Relaxed structures: I41/amd Zr9S2(001) on P-3m1 TiTe2(0001)

2 cells of Zr9S2(001) on 15 of TiTe2(0001), with [1-10] along [7-5-20]; the film is strained by +0.4% and −3.4% in the plane and +1.3% along its normal. The learned potential PET-MAD placed the film on the substrate, for up to three pairs of terminations. DFT then relaxed up to 6 Å on each side of the interface, with the rest of the substrate held and the rest of the film rigid, and the same atoms of each slab alone.

The interface (24 S, 60 Te, 30 Ti and 108 Zr atoms), relaxed in r2SCAN+rVV10:
222
Lattice="-3.7823 13.1024 0 -13.2381 -3.2756 0 0 0 38.4" pbc="T T F"
Te -11.353 -2.188 6.667
Te -13.245 1.087 6.667
Te -9.462 1.087 6.667
Te -5.68 1.087 6.667
Te -1.898 1.087 6.667
Te -15.136 4.363 6.667
Te -11.353 4.363 6.667
Te -7.571 4.363 6.667
Te -3.789 4.363 6.667
Te -13.244 7.639 6.667
Te -9.462 7.639 6.667
Te -5.68 7.639 6.667
Te -11.353 10.914 6.667
Te -7.571 10.914 6.667
Te -3.789 10.914 6.667
Ti -11.358 -0.014 8.384
Ti -7.576 -0.014 8.384
Ti -3.793 -0.014 8.384
Ti -13.249 3.262 8.384
Ti -9.467 3.262 8.384
Ti -5.684 3.262 8.384
Ti -1.902 3.262 8.384
Ti -15.14 6.538 8.384
Ti -11.358 6.538 8.384
Ti -7.576 6.538 8.384
Ti -3.793 6.538 8.384
Ti -13.249 9.813 8.384
Ti -9.467 9.813 8.384
Ti -5.684 9.813 8.384
Ti -3.793 13.089 8.384
Te -13.246 -1.093 10.092
Te -9.463 -1.093 10.092
Te -5.681 -1.093 10.092
Te -11.354 2.182 10.092
Te -7.572 2.182 10.092
Te -3.79 2.182 10.092
Te -13.246 5.458 10.092
Te -9.463 5.458 10.092
Te -5.681 5.458 10.092
Te -1.899 5.458 10.092
Te -15.137 8.733 10.092
Te -11.354 8.733 10.092
Te -7.572 8.733 10.092
Te -3.79 8.733 10.092
Te -5.681 12.009 10.092
Te -13.116 1.01 12.987
Te -3.824 4.334 13.108
Te -15.13 4.405 13.109
Te -5.618 7.601 13.227
Te -2.113 1.024 13.289
Te -7.62 4.45 13.261
Te -11.409 4.576 13.289
Te -3.89 10.908 13.263
Te -11.11 -2.275 13.387
Te -9.268 0.915 13.386
Te -5.799 0.907 13.487
Te -13.15 7.828 13.486
Te -9.402 7.816 13.621
Te -7.696 10.768 13.621
Te -11.275 10.866 13.622
Ti -13.291 -3.078 14.663
Ti -13.335 3.058 14.681
Ti -9.663 3.205 14.662
Ti -1.761 3.452 14.681
Ti -11.326 -0.023 14.811
Ti -5.723 3.297 14.787
Ti -15.179 6.569 14.79
Ti -3.629 6.452 14.852
Ti -7.38 6.651 15.008
Ti -5.675 9.601 15.008
Ti -4.224 -0.307 15.309
Ti -11.312 7.071 15.31
Ti -7.295 -0.416 15.568
Ti -12.754 9.786 15.567
Ti -9.644 9.923 15.598
Te -3.659 2.239 16.234
Te -13.233 5.307 16.236
Te -13.282 -1.042 16.497
Te -11.421 2.18 16.497
Te -7.747 2.216 16.541
Te -9.355 5.393 16.533
Te -15.257 8.863 16.543
Te -5.575 11.941 16.535
Te -5.508 5.359 16.624
Te -1.815 5.404 16.63
Te -3.62 8.625 16.625
Te -9.636 -0.997 17.106
Te -7.447 8.658 17.145
Te -5.675 -0.966 17.905
Te -11.465 8.657 17.904
Zr -5.546 2.55 18.342
Zr -14.444 6.789 18.343
Zr -2.865 0.734 18.457
Zr -11.53 5.381 18.458
Zr -8.604 3.832 19
Zr -3.845 12.074 19.001
Zr -8.132 0.8 19.12
Zr -9.004 6.874 19.114
Zr -14.221 9.906 19.122
Zr -6.681 10.9 19.117
Zr -13.45 -1.31 19.352
Zr -11.274 2.468 19.352
Zr -5.946 5.32 19.431
Zr -3.809 9.032 19.431
Zr -10.875 -0.279 19.78
Zr -6.356 8.027 19.927
Zr -9.288 9.722 20.11
Zr -14.015 1.531 20.246
Zr -11.629 11.075 20.195
Zr -3.154 6.184 20.255
Zr -5.054 0.14 20.638
Zr -12.107 7.57 20.639
Zr -3.512 2.82 20.685
Zr -13.661 4.897 20.688
Zr -1.929 0.043 21.282
Zr -6.699 2.798 21.26
Zr -10.463 4.911 21.282
Zr -15.235 7.667 21.26
S -7.542 0.296 21.593
S -9.595 7.422 21.582
S -13.483 9.646 21.593
S -7.457 11.141 21.583
S -1.059 2.52 21.688
S -12.18 2.922 21.688
S -4.976 4.786 21.702
S -2.861 8.462 21.702
Zr -12.217 -2.534 21.942
Zr -9.601 2.013 21.942
Zr -7.57 5.678 22.004
Zr -4.934 10.262 22.006
Zr -9.408 -1.127 22.721
Zr -12.406 0.603 22.748
Zr -7.755 8.838 22.749
Zr -4.765 7.111 22.75
Zr -5.989 -1.473 23.029
Zr -11.171 9.182 23.029
Zr -14.513 3.423 23.081
Zr -2.653 4.288 23.081
Zr -4.328 1.4 23.858
Zr -12.838 6.313 23.858
Zr -7.308 1.177 24.065
Zr -1.346 1.619 24.064
Zr -11.565 3.634 24.064
Zr -5.598 4.078 24.063
Zr -15.819 6.091 24.065
Zr -9.856 6.533 24.064
Zr -14.109 8.991 24.063
Zr -6.837 11.823 24.064
Zr -8.583 3.858 24.271
Zr -3.855 12.047 24.271
Zr -11.649 -1.472 25.063
Zr -10.25 0.994 25.065
Zr -6.921 6.717 25.063
Zr -5.522 9.183 25.065
Zr -8.149 -1.856 25.388
Zr -13.744 1.375 25.387
Zr -3.421 6.333 25.388
Zr -9.017 9.564 25.387
Zr -5.373 -0.385 26.175
Zr -3.28 3.184 26.179
Zr -13.883 4.528 26.175
Zr -11.79 8.098 26.179
S -7.926 0.509 26.493
S -0.73 2.286 26.494
S -11.821 2.746 26.494
S -5.347 4.965 26.494
S -9.24 7.199 26.494
S -3.198 8.698 26.493
S -13.857 9.878 26.494
S -7.093 10.935 26.494
Zr -2.446 0.297 26.856
Zr -6.211 2.501 26.854
Zr -10.957 5.21 26.856
Zr -14.721 7.415 26.854
Zr -12.496 -2.925 27.596
Zr -9.399 2.447 27.596
Zr -7.768 5.264 27.596
Zr -4.671 10.636 27.596
Zr -12.167 0.467 27.948
Zr -7.439 8.656 27.948
Zr -9.727 -0.94 27.95
Zr -4.999 7.249 27.95
Zr -7.098 0.316 28.964
Zr -1.554 2.478 28.965
Zr -12.391 3.374 28.967
Zr -4.769 4.346 28.964
Zr -15.608 5.229 28.964
Zr -1.96 5.49 28.972
Zr -10.064 7.392 28.965
Zr -13.28 9.259 28.964
Zr -10.471 10.404 28.972
Zr -7.663 11.562 28.967
Zr -4.33 1.404 29.072
Zr -12.84 6.317 29.072
Zr -7.375 3.159 29.89
Zr -9.789 4.553 29.902
Zr -15.886 8.073 29.89
Zr -5.061 12.742 29.902
Zr -11.832 -1.778 30.25
Zr -7.104 6.411 30.25
Zr -10.056 1.303 30.254
Zr -5.328 9.492 30.254
Zr -8.816 -1.469 30.883
Zr -13.08 0.992 30.883
Zr -4.088 6.72 30.883
Zr -8.352 9.181 30.883
Zr -5.753 -1.069 31.472
S -7.725 0.764 31.55
S -11.687 3.052 31.547
Zr -14.264 3.845 31.472
Zr -2.898 3.875 31.468
Zr -11.408 8.788 31.468
S -2.997 8.953 31.55
S -6.96 11.241 31.547
S -0.928 2.031 31.55
S -5.475 4.663 31.551
S -9.438 6.944 31.55
S -13.986 9.577 31.551
Zr -3.137 0.709 31.79
Zr -5.536 2.098 31.793
Zr -11.647 5.623 31.79
Zr -14.046 7.012 31.793

The strained slab of I41/amd Zr9S2(001) alone (24 S and 108 Zr atoms), relaxed in r2SCAN+rVV10:
132
Lattice="-3.7823 13.1024 0 -13.2381 -3.2756 0 0 0 26.88" pbc="T T F"
Zr -2.763 0.496 6.723
Zr -5.88 2.294 6.722
Zr -11.273 5.409 6.723
Zr -14.391 7.207 6.722
Zr -8.575 3.854 7.492
Zr -3.847 12.043 7.492
Zr -13.666 -1.326 7.568
Zr -8.226 0.848 7.573
Zr -11.356 2.655 7.574
Zr -5.786 5.043 7.568
Zr -8.939 6.863 7.567
Zr -3.499 9.037 7.574
Zr -14.296 9.955 7.567
Zr -6.628 10.845 7.573
Zr -10.942 -0.246 8.363
Zr -6.215 7.944 8.363
Zr -5.143 -0.027 8.654
Zr -14.017 1.535 8.673
Zr -3.499 2.82 8.653
Zr -13.653 4.886 8.654
Zr -3.134 6.173 8.672
Zr -12.009 7.733 8.652
Zr -9.289 9.724 8.673
Zr -11.644 11.086 8.672
Zr -2.013 0.065 9.633
Zr -6.627 2.729 9.633
Zr -10.523 4.978 9.633
Zr -15.137 7.642 9.633
S -7.547 0.301 10
S -1.095 2.494 10
S -12.173 2.97 10
S -4.977 4.738 9.999
S -9.605 7.407 9.999
S -2.819 8.49 10
S -13.487 9.651 9.999
S -7.446 11.159 10
Zr -12.257 -2.531 10.3
Zr -9.621 2.05 10.304
Zr -7.529 5.658 10.3
Zr -4.893 10.239 10.304
Zr -9.453 -1.099 11.088
Zr -12.425 0.618 11.088
Zr -4.725 7.09 11.088
Zr -7.697 8.806 11.088
Zr -5.967 -1.444 11.388
Zr -14.477 3.47 11.388
Zr -2.673 4.237 11.389
Zr -11.184 9.151 11.388
Zr -4.32 1.398 12.231
Zr -12.831 6.312 12.231
Zr -7.301 1.176 12.437
Zr -1.339 1.618 12.437
Zr -11.557 3.632 12.437
Zr -5.591 4.076 12.435
Zr -15.811 6.089 12.437
Zr -9.849 6.531 12.437
Zr -14.101 8.99 12.435
Zr -6.829 11.821 12.437
Zr -8.576 3.856 12.644
Zr -3.848 12.045 12.644
Zr -11.642 -1.474 13.436
Zr -10.243 0.992 13.438
Zr -6.914 6.716 13.436
Zr -5.515 9.181 13.438
Zr -8.142 -1.858 13.76
Zr -13.737 1.373 13.76
Zr -3.414 6.331 13.76
Zr -9.009 9.562 13.76
Zr -5.365 -0.387 14.547
Zr -13.876 4.527 14.547
Zr -3.272 3.183 14.551
Zr -11.783 8.096 14.551
S -7.919 0.508 14.866
S -0.723 2.284 14.866
S -11.814 2.745 14.866
S -5.34 4.963 14.866
S -9.233 7.197 14.866
S -3.191 8.697 14.866
S -13.85 9.876 14.866
S -7.086 10.934 14.866
Zr -2.439 0.295 15.229
Zr -6.204 2.5 15.227
Zr -10.949 5.209 15.229
Zr -14.714 7.413 15.227
Zr -12.489 -2.927 15.968
Zr -9.392 2.446 15.968
Zr -7.761 5.262 15.968
Zr -4.664 10.635 15.968
Zr -9.719 -0.942 16.323
Zr -12.16 0.465 16.321
Zr -4.992 7.247 16.323
Zr -7.432 8.654 16.321
Zr -7.091 0.314 17.337
Zr -1.547 2.477 17.338
Zr -12.384 3.372 17.339
Zr -4.762 4.344 17.337
Zr -15.601 5.227 17.337
Zr -1.953 5.489 17.345
Zr -10.057 7.39 17.338
Zr -13.272 9.258 17.337
Zr -10.463 10.402 17.345
Zr -7.656 11.561 17.339
Zr -4.323 1.402 17.444
Zr -12.833 6.316 17.444
Zr -7.368 3.158 18.263
Zr -9.781 4.551 18.274
Zr -15.878 8.071 18.263
Zr -5.053 12.741 18.274
Zr -11.824 -1.78 18.622
Zr -10.049 1.301 18.626
Zr -7.096 6.409 18.622
Zr -5.321 9.49 18.626
Zr -8.809 -1.47 19.256
Zr -13.072 0.991 19.255
Zr -4.081 6.719 19.256
Zr -8.345 9.18 19.255
Zr -5.746 -1.07 19.845
Zr -14.256 3.843 19.845
Zr -2.891 3.873 19.841
Zr -11.401 8.787 19.841
S -7.718 0.762 19.922
S -0.921 2.029 19.923
S -11.68 3.05 19.92
S -5.468 4.662 19.923
S -9.431 6.942 19.923
S -2.99 8.951 19.922
S -13.978 9.575 19.923
S -6.952 11.239 19.92
Zr -3.13 0.708 20.162
Zr -5.529 2.097 20.165
Zr -11.64 5.621 20.162
Zr -14.039 7.01 20.165

The interface (24 S, 60 Te, 30 Ti and 108 Zr atoms), relaxed in r2SCAN+rVV10:
222
Lattice="-3.7823 13.1024 0 -13.2381 -3.2756 0 0 0 40.32" pbc="T T F"
Te -11.353 -2.188 7.221
Te -13.245 1.087 7.221
Te -9.462 1.087 7.221
Te -5.68 1.087 7.221
Te -1.898 1.087 7.221
Te -15.136 4.363 7.221
Te -11.353 4.363 7.221
Te -7.571 4.363 7.221
Te -3.789 4.363 7.221
Te -13.244 7.639 7.221
Te -9.462 7.639 7.221
Te -5.68 7.639 7.221
Te -11.353 10.914 7.221
Te -7.571 10.914 7.221
Te -3.789 10.914 7.221
Ti -11.358 -0.014 8.938
Ti -7.576 -0.014 8.938
Ti -3.793 -0.014 8.938
Ti -13.249 3.262 8.938
Ti -9.467 3.262 8.938
Ti -5.684 3.262 8.938
Ti -1.902 3.262 8.938
Ti -15.14 6.538 8.938
Ti -11.358 6.538 8.938
Ti -7.576 6.538 8.938
Ti -3.793 6.538 8.938
Ti -13.249 9.813 8.938
Ti -9.467 9.813 8.938
Ti -5.684 9.813 8.938
Ti -3.793 13.089 8.938
Te -13.246 -1.093 10.645
Te -9.463 -1.093 10.645
Te -5.681 -1.093 10.645
Te -11.354 2.182 10.645
Te -7.572 2.182 10.645
Te -3.79 2.182 10.645
Te -13.246 5.458 10.645
Te -9.463 5.458 10.645
Te -5.681 5.458 10.645
Te -1.899 5.458 10.645
Te -15.137 8.733 10.645
Te -11.354 8.733 10.645
Te -7.572 8.733 10.645
Te -3.79 8.733 10.645
Te -5.681 12.009 10.645
Te -11.283 4.318 13.715
Te -9.383 7.61 13.715
Te -13.32 1.122 13.84
Te -7.489 4.32 13.819
Te -7.64 10.968 13.836
Te -11.385 -2.213 13.909
Te -9.506 1.064 13.891
Te -5.813 1.104 13.947
Te -1.943 1.119 13.874
Te -3.865 4.473 13.947
Te -13.271 7.66 13.943
Te -5.677 7.69 13.883
Te -3.78 10.963 13.901
Te -15.22 4.462 13.963
Te -11.478 10.945 13.971
Ti -13.181 3.41 15.409
Ti -11.164 6.445 15.384
Ti -9.547 9.705 15.415
Ti -11.487 -0.023 15.481
Ti -3.86 0.103 15.513
Ti -9.349 3.305 15.492
Ti -2.021 3.286 15.516
Ti -7.539 6.44 15.491
Ti -5.728 9.951 15.467
Ti -7.72 0.065 15.648
Ti -3.917 6.648 15.64
Ti -17.007 9.814 15.622
Ti -5.682 3.277 15.672
Ti -15.153 6.681 15.656
Ti -13.363 9.773 15.663
Te -11.321 2.17 17.112
Te -13.1 5.535 17.116
Te -11.343 8.572 17.127
Te -7.536 8.714 17.108
Te -5.819 -1.253 17.239
Te -13.366 -1.023 17.172
Te -9.418 5.436 17.218
Te -1.827 5.669 17.235
Te -5.803 12.07 17.163
Te -3.787 2.182 17.341
Te -7.629 2.224 17.397
Te -5.74 5.492 17.392
Te -15.207 8.772 17.512
Te -9.59 -1.085 17.583
Te -3.855 8.844 17.579
Zr -12.864 3.432 19.228
Zr -9.39 9.453 19.223
Zr -14.225 0.804 19.452
Zr -7.798 11.949 19.453
Zr -7.503 -0.983 19.779
Zr -10.844 0.846 19.794
Zr -2.875 7.016 19.782
Zr -6.142 9.004 19.788
S -5.616 0.801 20.19
S -10.343 3.434 20.162
S -3.481 4.492 20.189
S -14.155 5.556 20.198
S -8.128 7.27 20.162
S -11.871 9.516 20.201
S -12.648 -1.039 20.271
S -5.407 11.51 20.27
Zr -8.022 2.027 20.433
Zr -5.748 5.966 20.43
Zr -3.228 10.088 20.438
Zr -10.33 -2.213 20.451
Zr -8.497 4.926 21.319
Zr -13.736 7.953 21.304
Zr -5.279 3.069 21.391
Zr -16.901 9.779 21.37
Zr -11.843 5.201 21.599
Zr -10.409 7.691 21.599
Zr -3.275 0.313 21.779
Zr -1.893 2.716 21.781
Zr -13.488 2.284 22.372
Zr -8.7 10.574 22.369
Zr -9.189 -0.089 22.471
Zr -4.497 8.035 22.464
Zr -12.151 -0.33 22.633
Zr -6.236 0.136 22.603
Zr -10.498 2.594 22.595
Zr -14.76 5.008 22.609
Zr -3.221 5.37 22.602
Zr -7.482 7.826 22.594
Zr -11.7 10.32 22.611
Zr -5.767 10.711 22.631
Zr -7.576 2.754 23.591
Zr -6.156 5.219 23.589
Zr -16.062 7.627 23.568
Zr -14.621 10.131 23.571
Zr -9.665 5.599 23.916
Zr -12.556 7.274 23.92
Zr -1.113 0.661 23.984
Zr -4.056 2.366 23.985
Zr -3.911 -0.788 24.723
Zr -1.276 3.831 24.719
Zr -12.421 4.125 24.723
Zr -9.786 8.744 24.719
S -12.452 -1.227 25.038
S -5.978 0.992 25.038
S -9.871 3.226 25.038
S -3.829 4.725 25.038
S -14.489 5.905 25.038
S -7.725 6.963 25.038
S -12.339 9.639 25.038
S -5.143 11.415 25.038
Zr -6.842 -1.472 25.399
Zr -11.588 1.237 25.401
Zr -2.114 6.717 25.399
Zr -6.86 9.426 25.401
Zr -10.029 -1.531 26.134
Zr -8.399 1.295 26.133
Zr -5.301 6.658 26.134
Zr -3.672 9.484 26.133
Zr -5.607 3.271 26.457
Zr -8.089 4.684 26.456
Zr -14.118 8.184 26.457
Zr -16.599 9.598 26.456
Zr -2.594 1.522 27.285
Zr -11.104 6.435 27.285
Zr -13.124 -0.607 27.469
Zr -5.303 0.372 27.468
Zr -10.756 3.488 27.47
Zr -2.94 4.469 27.469
Zr -13.813 5.285 27.468
Zr -8.396 7.582 27.469
Zr -11.45 9.382 27.469
Zr -6.028 11.677 27.47
Zr -13.468 2.342 27.657
Zr -8.74 10.531 27.657
Zr -7.95 -0.842 28.53
Zr -10.479 0.607 28.531
Zr -3.222 7.347 28.53
Zr -5.751 8.796 28.531
Zr -7.674 2.548 28.81
Zr -6.026 5.406 28.814
Zr -16.184 7.462 28.81
Zr -14.536 10.319 28.814
Zr -0.689 0.414 29.617
Zr -4.502 2.625 29.615
Zr -9.199 5.327 29.617
Zr -13.012 7.538 29.615
S -12.233 -0.837 29.92
S -6.196 0.601 29.917
S -10.099 2.847 29.922
S -3.599 5.104 29.918
S -14.706 5.515 29.917
S -7.505 7.352 29.92
S -12.109 10.017 29.918
S -5.371 11.036 29.922
Zr -3.714 -0.424 30.173
Zr -1.474 3.459 30.171
Zr -12.224 4.489 30.173
Zr -9.984 8.373 30.171
Zr -9.883 -1.278 31.24
Zr -8.541 1.039 31.241
Zr -5.155 6.911 31.24
Zr -3.813 9.228 31.241
Zr -11.997 1.488 31.274
Zr -14.941 3.189 31.264
Zr -7.269 9.677 31.274
Zr -10.213 11.378 31.264
Zr -6.843 3.974 31.583
Zr -15.353 8.887 31.583
Zr -12.839 -1.533 32.325
Zr -5.59 1.292 32.329
Zr -2.594 1.521 32.272
Zr -9.81 3.721 32.333
Zr -3.894 4.235 32.33
Zr -14.1 6.205 32.329
Zr -11.105 6.434 32.272
Zr -8.111 6.656 32.325
Zr -12.404 9.148 32.33
Zr -5.082 11.911 32.333
Zr -14.34 0.839 33.166
Zr -12.607 3.841 33.167
Zr -9.612 9.028 33.166
Zr -7.879 12.03 33.167

The strained slab of I41/amd Zr9S2(001) alone (24 S and 108 Zr atoms), relaxed in r2SCAN+rVV10:
132
Lattice="-3.7823 13.1024 0 -13.2381 -3.2756 0 0 0 26.88" pbc="T T F"
Zr -14.181 1.18 6.666
Zr -12.825 3.528 6.666
Zr -9.454 9.369 6.666
Zr -8.097 11.717 6.666
S -12.735 -0.986 6.98
Zr -7.674 -1.011 6.967
Zr -10.822 0.804 6.967
S -5.762 0.78 6.98
S -10.226 3.356 6.98
S -3.542 4.626 6.98
S -14.272 5.693 6.98
S -8.007 7.203 6.98
Zr -2.946 7.178 6.967
Zr -6.094 8.993 6.967
S -12.053 9.54 6.979
S -5.498 11.545 6.98
Zr -10.445 -2.176 7.603
Zr -8.051 1.969 7.603
Zr -5.717 6.013 7.603
Zr -3.323 10.158 7.603
Zr -13.239 -3.259 8.271
Zr -5.257 3.052 8.271
Zr -8.511 4.93 8.271
Zr -13.767 7.966 8.271
Zr -3.31 0.352 8.615
Zr -1.948 2.717 8.614
Zr -11.82 5.266 8.615
Zr -10.459 7.63 8.614
Zr -13.503 2.354 9.417
Zr -8.775 10.544 9.417
Zr -9.248 -0.103 9.538
Zr -4.52 8.086 9.538
Zr -12.286 -0.382 9.557
Zr -6.21 0.176 9.557
Zr -10.524 2.661 9.556
Zr -14.72 5.089 9.557
Zr -3.245 5.321 9.556
Zr -7.558 7.807 9.557
Zr -11.755 10.235 9.556
Zr -5.797 10.85 9.556
Zr -7.585 2.775 10.573
Zr -6.184 5.208 10.573
Zr -16.095 7.688 10.573
Zr -14.694 10.122 10.573
Zr -1.171 0.689 10.896
Zr -4.088 2.38 10.896
Zr -9.681 5.602 10.896
Zr -12.598 7.293 10.896
Zr -3.946 -0.774 11.693
Zr -1.311 3.845 11.688
Zr -12.456 4.139 11.693
Zr -9.821 8.759 11.688
S -12.487 -1.212 12.008
S -6.013 1.006 12.008
S -9.906 3.24 12.007
S -3.864 4.739 12.007
S -14.523 5.919 12.008
S -7.759 6.977 12.008
S -12.374 9.653 12.007
S -5.178 11.429 12.007
Zr -6.877 -1.457 12.368
Zr -11.622 1.252 12.37
Zr -2.149 6.732 12.368
Zr -6.894 9.441 12.37
Zr -10.064 -1.517 13.104
Zr -8.434 1.309 13.102
Zr -5.336 6.672 13.104
Zr -3.706 9.498 13.102
Zr -5.642 3.285 13.426
Zr -8.124 4.699 13.425
Zr -14.152 8.198 13.426
Zr -16.634 9.612 13.425
Zr -2.629 1.537 14.254
Zr -11.139 6.45 14.254
Zr -13.159 -0.593 14.438
Zr -5.338 0.386 14.438
Zr -10.79 3.503 14.439
Zr -2.975 4.483 14.439
Zr -13.848 5.299 14.438
Zr -8.431 7.596 14.438
Zr -11.485 9.397 14.439
Zr -6.062 11.692 14.439
Zr -13.502 2.356 14.627
Zr -8.774 10.545 14.627
Zr -7.984 -0.827 15.5
Zr -10.514 0.621 15.501
Zr -3.256 7.362 15.5
Zr -5.786 8.81 15.501
Zr -7.708 2.563 15.78
Zr -6.061 5.42 15.784
Zr -16.219 7.476 15.78
Zr -14.571 10.334 15.784
Zr -0.724 0.428 16.586
Zr -4.537 2.639 16.585
Zr -9.234 5.341 16.586
Zr -13.047 7.552 16.585
S -12.268 -0.823 16.889
S -6.231 0.616 16.887
S -10.134 2.861 16.892
S -3.634 5.118 16.888
S -14.741 5.529 16.887
S -7.54 7.367 16.889
S -12.144 10.031 16.888
S -5.406 11.05 16.892
Zr -3.748 -0.41 17.142
Zr -1.509 3.474 17.141
Zr -12.258 4.504 17.142
Zr -10.019 8.387 17.141
Zr -9.917 -1.263 18.209
Zr -8.576 1.053 18.211
Zr -12.032 1.502 18.243
Zr -14.975 3.204 18.234
Zr -5.189 6.926 18.209
Zr -3.848 9.242 18.211
Zr -7.304 9.691 18.243
Zr -10.247 11.393 18.234
Zr -6.877 3.988 18.552
Zr -15.388 8.902 18.552
Zr -2.629 1.535 19.241
Zr -11.139 6.449 19.241
Zr -12.873 -1.519 19.295
Zr -5.625 1.306 19.299
Zr -9.844 3.736 19.302
Zr -3.929 4.249 19.299
Zr -14.135 6.22 19.299
Zr -8.146 6.67 19.295
Zr -12.439 9.163 19.299
Zr -5.117 11.925 19.302
Zr -14.374 0.853 20.135
Zr -12.641 3.856 20.136
Zr -9.646 9.042 20.135
Zr -7.913 12.044 20.136
